Relaxed crystal structures

Zn2SnSe4 (I-42m), relaxed in r2SCAN:
{"group": "I-42m", "cell": {"a": 5.682, "c": 11.202}, "sites": [["Zn", "4d", 0, 0.5, 0.25], ["Sn", "2a", 0, 0, 0], ["Se", "8i", 0.2325, 0.2325, 0.3769]]}

SrZnSnSe4 (Ama2), relaxed in r2SCAN:
{"group": "Ama2", "cell": {"a": 10.99, "b": 11.044, "c": 6.605}, "sites": [["Sr", "4a", 0, 0, 0], ["Zn", "4b", 0.25, 0.1497, 0.4306], ["Sn", "4b", 0.25, 0.2793, 0.998], ["Se", "4b", 0.25, 0.0871, 0.7793], ["Se", "4b", 0.25, 0.4489, 0.7473], ["Se", "8c", 0.077, 0.2513, 0.2518]]}

Ag2ZnSnTe4 (I-4), relaxed in r2SCAN:
{"group": "I-4", "cell": {"a": 6.43, "c": 12.46}, "sites": [["Ag", "2a", 0, 0, 0], ["Ag", "2c", 0, 0.5, 0.25], ["Zn", "2b", 0, 0, 0.5], ["Sn", "2d", 0, 0.5, 0.75], ["Te", "8g", 0.2415, 0.2409, 0.3803]]}

Zn2SnSe4 (I-4), relaxed in r2SCAN:
{"group": "I-4", "cell": {"a": 5.625, "c": 11.345}, "sites": [["Zn", "2a", 0, 0, 0], ["Zn", "2c", 0, 0.5, 0.25], ["Sn", "2b", 0, 0, 0.5], ["Se", "8g", 0.2692, 0.2436, 0.3648]]}
